Relaxed surfaces of VAs (P63/mmc)

Miller indices refer to the conventional cell with roughly a = 3.4 Å, c = 12.3 Å. A slab's termination, or an adsorbate's site, needn't be the most stable one. Unless it was free, the lattice is the bulk crystal's, which may come from another functional.

A (10-10) slab (16 As and 16 V atoms, net moment 0.9 μB), relaxed in RPBE with the first 22 atoms held:
32
Lattice="3.551 0 0 0 12.3755 0 0 0 27.7302" pbc="T T F"
V 0 7.725 10.232
V 0 10.839 10.232
As 0 3.094 10.343
As 1.775 9.282 11.26
V 1.775 1.537 11.371
V 1.775 4.651 11.371
As 0 0 12.333
As 0 6.188 12.333
V 1.775 7.725 13.295
V 1.775 10.839 13.295
As 1.775 3.094 13.407
As 0 9.282 14.323
V 0 1.537 14.435
V 0 4.651 14.435
As 1.775 0 15.397
As 1.775 6.188 15.397
V 0 7.725 16.359
V 0 10.839 16.359
As 0 3.094 16.47
As 1.775 9.282 17.387
V 1.775 1.537 17.498
V 1.775 4.651 17.498
As 1.775 3.094 7.314
V 0 1.554 8.47
V 0 4.633 8.47
As 1.775 6.308 9.082
As 1.775 12.255 9.082
As 0 0.12 18.648
As 0 6.067 18.648
V 1.775 7.742 19.26
V 1.775 10.821 19.26
As 0 9.282 20.416

A (10-10) slab (16 As and 16 V atoms, net moment 0.1 μB), relaxed in RPBE with the first 24 atoms held:
32
Lattice="3.551 0 0 0 12.3755 0 0 0 27.7302" pbc="T T F"
As 1.775 3.094 6.064
V 0 1.554 7.22
V 0 4.633 7.22
As 1.775 6.308 7.832
As 1.775 12.255 7.832
V 0 7.725 8.982
V 0 10.839 8.982
As 0 3.094 9.093
As 1.775 9.282 10.01
V 1.775 1.537 10.121
V 1.775 4.651 10.121
As 0 0 11.083
As 0 6.188 11.083
V 1.775 7.725 12.045
V 1.775 10.839 12.045
As 1.775 3.094 12.157
As 0 9.282 13.073
V 0 1.537 13.185
V 0 4.651 13.185
As 1.775 0 14.147
As 1.775 6.188 14.147
V 0 7.725 15.109
V 0 10.839 15.109
As 0 3.094 15.22
As 1.775 9.282 16.015
V 1.775 1.396 16.096
V 1.775 4.791 16.096
As 0 0.141 17.378
As 0 6.047 17.378
V 1.775 7.753 17.902
V 1.775 10.81 17.902
As 0 9.282 19.064

A (10-10) slab with N added as an adsorbate (32 As, 1 N and 32 V atoms, net moment 0.6 μB), relaxed in RPBE with the first 48 atoms held:
65
Lattice="7.1019 0 0 0 12.3755 0 0 0 27.7302" pbc="T T F"
As 1.775 3.094 6.064
As 5.326 3.094 6.064
V 0 1.554 7.22
V 3.551 1.554 7.22
V 0 4.633 7.22
V 3.551 4.633 7.22
As 1.775 6.308 7.832
As 5.326 6.308 7.832
As 1.775 12.255 7.832
As 5.326 12.255 7.832
V 0 7.725 8.982
V 3.551 7.725 8.982
V 0 10.839 8.982
V 3.551 10.839 8.982
As 0 3.094 9.093
As 3.551 3.094 9.093
As 1.775 9.282 10.01
As 5.326 9.282 10.01
V 1.775 1.537 10.121
V 5.326 1.537 10.121
V 1.775 4.651 10.121
V 5.326 4.651 10.121
As 0 0 11.083
As 3.551 0 11.083
As 0 6.188 11.083
As 3.551 6.188 11.083
V 1.775 7.725 12.045
V 5.326 7.725 12.045
V 1.775 10.839 12.045
V 5.326 10.839 12.045
As 1.775 3.094 12.157
As 5.326 3.094 12.157
As 0 9.282 13.073
As 3.551 9.282 13.073
V 0 1.537 13.185
V 3.551 1.537 13.185
V 0 4.651 13.185
V 3.551 4.651 13.185
As 1.775 0 14.147
As 5.326 0 14.147
As 1.775 6.188 14.147
As 5.326 6.188 14.147
V 0 7.725 15.109
V 3.551 7.725 15.109
V 0 10.839 15.109
V 3.551 10.839 15.109
As 0 3.094 15.22
As 3.551 3.094 15.22
As 1.775 9.282 16.034
As 5.326 9.282 16.026
V 5.175 1.353 16.109
V 5.478 4.835 16.109
V 1.928 1.697 16.591
V 1.623 4.491 16.591
As 0.002 0.157 17.276
As 3.549 6.03 17.276
As 7.091 6.214 17.441
As 3.562 12.349 17.441
N 1.775 3.094 17.661
V 1.907 7.774 17.943
V 5.189 7.779 17.921
V 1.644 10.789 17.943
V 5.464 10.784 17.921
As 3.559 9.308 19.111
As 7.094 9.255 19.111

A (10-10) slab (32 As and 32 V atoms, net moment 0.1 μB), relaxed in RPBE with the first 48 atoms held:
64
Lattice="7.1019 0 0 0 12.3755 0 0 0 27.7302" pbc="T T F"
As 1.775 3.094 6.064
As 5.326 3.094 6.064
V 0 1.554 7.22
V 3.551 1.554 7.22
V 0 4.633 7.22
V 3.551 4.633 7.22
As 1.775 6.308 7.832
As 5.326 6.308 7.832
As 1.775 12.255 7.832
As 5.326 12.255 7.832
V 0 7.725 8.982
V 3.551 7.725 8.982
V 0 10.839 8.982
V 3.551 10.839 8.982
As 0 3.094 9.093
As 3.551 3.094 9.093
As 1.775 9.282 10.01
As 5.326 9.282 10.01
V 1.775 1.537 10.121
V 5.326 1.537 10.121
V 1.775 4.651 10.121
V 5.326 4.651 10.121
As 0 0 11.083
As 3.551 0 11.083
As 0 6.188 11.083
As 3.551 6.188 11.083
V 1.775 7.725 12.045
V 5.326 7.725 12.045
V 1.775 10.839 12.045
V 5.326 10.839 12.045
As 1.775 3.094 12.157
As 5.326 3.094 12.157
As 0 9.282 13.073
As 3.551 9.282 13.073
V 0 1.537 13.185
V 3.551 1.537 13.185
V 0 4.651 13.185
V 3.551 4.651 13.185
As 1.775 0 14.147
As 5.326 0 14.147
As 1.775 6.188 14.147
As 5.326 6.188 14.147
V 0 7.725 15.109
V 3.551 7.725 15.109
V 0 10.839 15.109
V 3.551 10.839 15.109
As 0 3.094 15.22
As 3.551 3.094 15.22
As 1.775 9.282 16.013
As 5.326 9.282 16.013
V 1.89 1.383 16.099
V 5.212 1.382 16.099
V 1.661 4.805 16.099
V 5.441 4.806 16.099
As 0 0.204 17.337
As 3.551 5.983 17.337
As 3.551 0.055 17.41
As 0 6.133 17.41
V 1.869 7.758 17.901
V 5.232 7.758 17.902
V 1.682 10.805 17.901
V 5.42 10.806 17.902
As 0.001 9.263 19.061
As 3.55 9.3 19.061
